Relaxed structures from a DFT study of gaseous SiH3(dmae); name: (2-dimethylaminoethoxy)silane

They can include metastable forms and fragments. An ion may have rearranged or come apart. Learned potentials proposed many of the starting structures.

The neutral form of SiH3(dmae) (4 C, 13 H, 1 N, 1 O and 1 Si atoms, singlet), relaxed in ωB97X-D3(BJ):
20
pbc="F F F"
Si -1.759 -1.219 0.355
H -2.411 0.017 -0.154
H -1.303 -1.066 1.762
H -2.83 -2.258 0.401
O -0.686 -1.94 -0.682
C 0.462 -1.373 -1.268
C 1.18 -0.455 -0.29
N 0.233 0.521 0.234
C -0.068 1.59 -0.706
C 0.618 1.05 1.533
H 1.135 -2.191 -1.572
H 0.182 -0.825 -2.187
H 1.542 -1.062 0.554
H 2.064 0.017 -0.768
H -0.422 1.176 -1.66
H 0.814 2.233 -0.906
H -0.875 2.218 -0.299
H 0.767 0.223 2.243
H 1.549 1.651 1.487
H -0.189 1.69 1.923

The cation of SiH3(dmae) (4 C, 13 H, 1 N, 1 O and 1 Si atoms, charge +1, doublet), relaxed in ωB97X-D3(BJ):
20
pbc="F F F"
Si 0.399 -3.366 -0.591
H 0.243 -0.15 1.008
H 1.132 -3.869 0.597
H 1.147 -3.548 -1.868
O 0.273 -1.706 -0.322
C -0.137 -0.799 -1.327
C 0.293 0.586 -0.86
N -0.045 0.748 0.595
C -1.512 0.895 0.836
C 0.73 1.851 1.233
H 0.349 -1.008 -2.296
H -1.228 -0.858 -1.484
H 1.384 0.689 -0.939
H -0.189 1.396 -1.426
H -2.039 0.031 0.415
H -1.855 1.822 0.358
H -1.689 0.942 1.918
H 1.802 1.651 1.113
H 0.466 2.797 0.741
H 0.474 1.898 2.299

The neutral form of SiH2(dmae) (4 C, 12 H, 1 N, 1 O and 1 Si atoms, doublet), relaxed in ωB97X-D3(BJ):
19
pbc="F F F"
Si -1.602 -0.99 -1.099
H -2.217 0.381 -1.131
H -2.453 -1.865 -1.984
O -0.169 -0.99 -1.966
C 0.888 -0.11 -1.669
C 1.221 -0.184 -0.183
N 0.003 0.052 0.588
C -0.312 1.467 0.739
C -0.02 -0.641 1.869
H 0.618 0.924 -1.957
H 1.767 -0.4 -2.267
H 1.573 -1.203 0.039
H 2.032 0.522 0.085
H -0.31 1.965 -0.24
H 0.414 1.981 1.401
H -1.32 1.575 1.166
H -1.005 -0.502 2.34
H 0.13 -1.718 1.71
H 0.759 -0.265 2.561

The cation of SiH2(dmae) (4 C, 12 H, 1 N, 1 O and 1 Si atoms, charge +1, singlet), relaxed in ωB97X-D3(BJ):
19
pbc="F F F"
Si -1.307 -0.655 -0.912
H -2.533 0.155 -0.875
H -1.501 -2.083 -0.608
O -0.294 -0.328 -2.142
C 1.027 0.056 -1.744
C 1.181 -0.284 -0.259
N -0.144 -0.008 0.406
C -0.356 1.463 0.585
C -0.259 -0.708 1.717
H 1.163 1.13 -1.945
H 1.763 -0.5 -2.341
H 1.382 -1.357 -0.131
H 1.974 0.29 0.241
H -0.33 1.965 -0.39
H 0.437 1.865 1.232
H -1.335 1.63 1.051
H -1.259 -0.53 2.135
H -0.108 -1.785 1.572
H 0.501 -0.316 2.408

The anion of SiH2(dmae) (4 C, 12 H, 1 N, 1 O and 1 Si atoms, charge -1, singlet), relaxed in ωB97X-D3(BJ):
19
pbc="F F F"
Si -2.796 -1.413 -1.731
H -1.823 -0.349 -2.325
H -3.683 -0.314 -1.072
O -1.872 -1.865 -0.315
C -1.245 -0.886 0.459
C 0.214 -0.713 0.029
N 0.91 0.37 0.736
C 0.524 1.677 0.227
C 2.348 0.212 0.666
H -1.784 0.079 0.378
H -1.26 -1.179 1.529
H 0.742 -1.656 0.244
H 0.241 -0.562 -1.07
H 0.844 1.83 -0.828
H 0.978 2.469 0.846
H -0.567 1.794 0.261
H 2.737 0.243 -0.379
H 2.645 -0.753 1.108
H 2.846 1.016 1.234
